RuRh3Pt4 (P4/mmm)

This crystal was derived from RuRh3Al4 (P4/mmm; itself a constructed crystal) by replacing Al by Pt.

The geometry is from r2SCAN (our DFT code, 500 eV cutoff) under symmetry constraints. Values from the hybrid HSE06 (our DFT code), PBEsol (our DFT code) and the machine-learned potential PET-OMAD-S follow a separate relaxation.

Computing times, on virtual CPUs of a shared AMD EPYC server
Method | k-points | One run
r2SCAN (our DFT code) | 13×13×3 | 57 s on 1 CPU
PBEsol (our DFT code) | 13×13×3 | 30 s on 1 CPU
revTPSS (VASP) | 13×13×3 | not given
HSE06 (our DFT code) | 11×11×3 | 39 s on 8 CPUs
HSE12 (our DFT code) | 11×11×3 | 40 s on 8 CPUs
PET-OMAD-S | n/a | under 1 s on 1 CPU
One run is the wall time to compute the 8-atom cell from scratch, at fixed geometry with those k-points, plus any analysis of its bands, orbitals and charges, which differs between methods.

The cell's proportions changed by 23% as it relaxed. A machine-learned potential finds that this structure, once disturbed, distorts and gains at least 71 meV per atom. HSE06 tends to make a metal's bands too wide and its moments too large, so a GGA is often nearer to measurement. The density of states is a broadened average over interpolated bands, and can be 20% or more from the value at the Fermi level itself.

Tetragonal, P4/mmm (No. 123), with a = 3.318 Å, c = 10.718 Å
Pt 2h (1/2, 1/2, 0.1239), 2h (1/2, 1/2, 0.3748)
Ru 1a (0, 0, 0)
Rh 1b (0, 0, 1/2), 2g (0, 0, 0.2487)

Method | Formation energy (eV/atom) | Volume per atom (Å³) | Density of states at E_F (states/eV per atom) | Highest phonon at Γ (cm⁻¹)
r2SCAN | 0.107 | 14.75 | 1.17 | n/a
HSE06 | 0.083 | 14.52 | 0.76 | n/a
PBEsol | 0.130 | 14.49 | 1.26 | 212
PET-OMAD-S | 0.143 | 14.49 | n/a | 202

It has no band gap in r2SCAN, and the states at the Fermi level are mainly Rh d, Pt d and Ru d. It has none in HSE06 or HSE12 either.

At 0 K, PBEsol finds it unstable against strain. In r2SCAN it is unstable against its elements.